Relaxed structures from a DFT study of a W vacancy in a stack of amorphous Al2O3 between W(110) electrodes with 6.2 more O per nm²

They can include metastable forms and reference structures, such as a clean host or a free molecule. Learned potentials proposed many of the starting structures, and made any amorphous part.

A periodic cell (Al66O113W79), relaxed in r2SCAN:
258
Lattice="10.3903 0 0 -0.9665 10.9352 0 0.2203 -0.4904 27.9733" pbc="T T T"
W 0.687 0.271 0.016
W 5.753 1.511 -0.001
W 0.208 5.74 0.02
W 5.078 9.611 0.027
W 2.45 10.268 0.005
W 3.193 2.242 0.143
W 0.578 2.875 0.071
W 5.697 4.169 0.106
W 5.235 6.969 0.061
W 2.695 7.649 0.093
W 4.648 0.493 2.22
W 2.003 1.187 2.247
W 9.694 1.893 2.203
W 7.075 2.539 2.238
W 1.725 3.946 2.213
W 9.461 4.622 2.193
W 6.817 5.271 2.212
W 1.488 6.667 2.223
W 9.251 7.35 2.185
W 6.584 8.006 2.164
W 1.264 9.398 2.192
W 8.999 10.076 2.154
W 6.316 10.731 2.171
W 4.386 3.246 2.258
W 4.146 5.963 2.279
W 3.912 8.701 2.274
W 0.773 0.16 4.446
W 8.516 0.849 4.448
W 8.024 6.309 4.434
W 0.038 8.37 4.439
W 7.789 9.049 4.414
W 5.125 9.732 4.439
W 5.841 1.54 4.478
W 3.185 2.209 4.492
W 0.536 2.898 4.467
W 8.26 3.594 4.481
W 5.615 4.26 4.502
W 2.954 4.945 4.496
W 0.288 5.625 4.46
W 5.366 6.986 4.478
W 2.685 7.685 4.495
W 2.457 10.42 4.484
W 9.275 7.32 6.649
W 6.578 8.027 6.614
W 6.325 10.772 6.649
W 4.649 0.506 6.749
W 9.691 1.872 6.682
W 7.056 2.571 6.731
W 9.49 4.591 6.733
W 4.166 5.953 6.747
W 1.501 6.626 6.721
W 3.89 8.715 6.709
W 1.254 9.418 6.741
W 8.992 10.094 6.685
W 1.981 1.172 6.756
W 4.387 3.259 6.77
W 1.716 3.94 6.754
W 6.851 5.284 6.751
W 0.065 8.267 8.715
W 3.131 2.184 8.842
W 7.978 6.408 8.842
W 5.442 7.146 8.817
W 2.724 7.704 8.839
W 7.881 9.033 8.783
W 5.315 9.737 8.8
W 8.479 0.944 8.904
W 5.772 1.562 8.927
W 0.462 2.88 8.901
W 0.722 0.172 9.05
W 8.288 3.597 9.047
W 5.641 4.208 9.044
W 2.934 5.013 9.085
W 2.446 10.365 9.103
O 2.005 3.37 10.131
O 6.809 0.404 10.24
O 9.334 9.404 10.207
O 9.899 4.071 10.288
O 6.617 6.294 10.342
O 4.326 4.522 10.442
O 2.025 -0.185 10.548
O 4.226 1.215 10.452
O 9.963 1.214 10.461
O 7.024 3.669 10.604
O 2.667 8.867 10.768
Al 4.347 8.279 10.979
O 2.268 5.584 11.145
Al 0.871 4.323 11.499
Al 6.895 -0.083 11.929
Al 8.751 9.49 11.923
Al 1.207 9.552 11.899
Al 3.953 5.244 12.034
O 4.82 6.89 12.087
O 8.174 7.853 12.061
O 8.581 -0.167 12.223
Al 4.052 1.094 12.247
Al 6.737 6.679 12.173
O 5.246 9.261 12.158
Al 9.769 1.423 12.325
Al 7.189 3.86 12.448
O 0.669 7.901 12.398
O 0.772 2.72 12.466
O 7.97 5.461 12.622
O 8.301 2.438 12.692
O 5.391 4.349 12.678
O 0.288 5.476 12.739
Al 9.395 6.677 12.788
O -0.319 10.29 12.795
O 5.731 0.829 12.916
O 2.372 10.517 12.905
O 3.509 2.554 13.13
Al 1.723 6.632 13.159
O 2.942 5.348 13.509
Al 4.943 8.197 13.619
O 3.178 8.073 13.777
Al 1.842 2.586 13.854
O 6.377 7.195 14.018
Al 4.943 3.414 14.148
O 9.831 1.112 14.18
O 6.824 3.518 14.328
Al 2.438 9.519 14.429
Al 8.354 2.084 14.497
O 9.214 7.373 14.461
Al 0.685 -0.117 14.703
Al 5.732 0.319 14.669
O 2.017 1.113 14.837
O 5.342 9.538 14.791
O 1.434 6.577 15.047
O 0.813 9.272 14.982
O 4.853 1.879 15.214
O 1.505 3.703 15.208
Al 7.643 7.306 15.249
Al 2.557 5.17 15.306
O 7.166 1.085 15.455
O 8.989 3.425 15.512
O 4.224 4.417 15.457
Al 0.209 7.702 15.546
O 3.262 10.551 15.595
Al 7.532 4.36 15.738
Al 3.321 1.102 16.049
O 7.885 5.947 16.328
Al 0.12 3.577 16.372
O 7.329 8.661 16.363
O -0.799 10.551 16.419
Al 5.64 9.133 16.512
Al 6.131 1.987 16.704
O 6.345 3.721 16.816
O 9.744 7.794 17.128
O 4.485 8.006 17.135
Al 4.663 4.214 17.174
O 2.787 5.321 17.21
O 0.117 5.106 17.253
Al 8.729 9.284 17.295
O 2.416 0.704 17.55
O 0.174 2.306 17.468
O 4.401 2.282 17.517
Al 0.517 0.704 17.908
Al 9.085 6.125 17.939
O 5.364 10.208 17.916
Al 3.733 6.699 18.046
O 7.129 1.684 18.095
O 5.18 5.59 18.208
O 2.42 8.29 18.399
Al 1.438 5.273 18.546
O 8.255 10.512 18.456
Al 3.898 9.321 18.607
O 8.2 4.583 18.711
Al 3.536 1.303 18.754
Al 7.652 0.216 18.92
O 7.817 6.961 19.096
Al 7.695 2.96 19.2
Al 6.627 5.402 19.275
O 0.222 6.445 19.29
O 2.913 6.059 19.545
Al 1.016 8.07 19.455
O 4.188 -0.122 19.62
O 0.973 1.086 19.739
O -0.047 9.369 19.681
O 6.083 3.602 19.76
O 0.937 4.104 19.809
O 4.592 8.286 19.939
O 3.324 2.562 19.955
O 8.499 1.678 20.077
Al 1.569 2.6 20.382
O 6.198 10.559 20.602
Al 0.891 -0.31 20.843
Al -0.163 5.24 20.844
Al 3.375 7.208 20.784
Al 4.825 3.174 20.95
Al 7.872 7.163 20.875
O 6.488 6.008 21.01
O 1.814 7.995 21.101
Al 5.525 9.058 21.281
Al 4.027 0.065 21.441
Al 8.348 0.683 21.48
O 9.062 4.116 21.476
O 9.467 6.826 21.532
O 3.943 4.529 21.794
O 9.819 -0.261 21.888
O 2.278 0.177 21.94
O 4.844 1.606 21.883
O 7.178 8.49 21.877
O 1.154 5.576 22.045
O 1.659 2.761 22.161
O 4.03 9.669 22.154
O 4.363 7.134 22.27
O 6.184 3.756 22.364
Al 5.399 5.537 22.389
Al 0.722 7.329 22.372
Al 2.325 4.383 22.502
Al 7.938 3.503 22.563
O 7.618 1.725 22.697
Al 8.488 9.164 23.11
O -0.103 8.677 23.209
Al 5.904 2.046 23.284
Al 1.538 1.329 23.385
Al 3.635 8.424 23.497
O 2.155 7.273 23.761
O 5.924 5.86 24.081
O 0.032 2.154 24.227
O 2.574 4.535 24.25
O 7.597 10.427 24.184
O 5.722 0.52 24.274
O 3.091 1.648 24.284
O 8.046 3.816 24.331
O 8.138 7.794 24.354
O 5.293 8.659 24.383
O 2.561 9.674 24.408
O 0.962 -0.067 24.472
O 5.286 3.147 24.654
O -0.089 5.346 24.681
Al 0.806 9.255 24.742
Al 5.955 10.291 24.839
Al 4.083 0.317 24.917
Al 9.728 3.631 24.938
Al 1.602 6.017 24.92
Al 6.498 7.345 24.907
Al 3.541 3.24 24.992
Al 9.777 0.579 25.102
Al 6.504 4.491 25.203
Al 9.214 6.708 25.351
O 0.383 7.621 25.595
O 7.689 5.83 25.89
O 8.693 1.582 26.206
O 6.895 -0.344 26.621
O 2.78 3.027 26.572
O 5.169 4.891 26.568
O 2.185 5.76 26.612
O 8.806 10.206 26.579
O 4.282 0.503 26.669
O 10.198 3.617 26.695
O 6.357 7.921 26.653
O 1.065 9.68 26.653
W 0.247 7.869 27.736
W 8.662 0.369 27.892
W 8.384 2.944 27.862
W 8.241 5.78 27.911
W 8.127 8.437 27.945
W 3.235 4.485 27.953
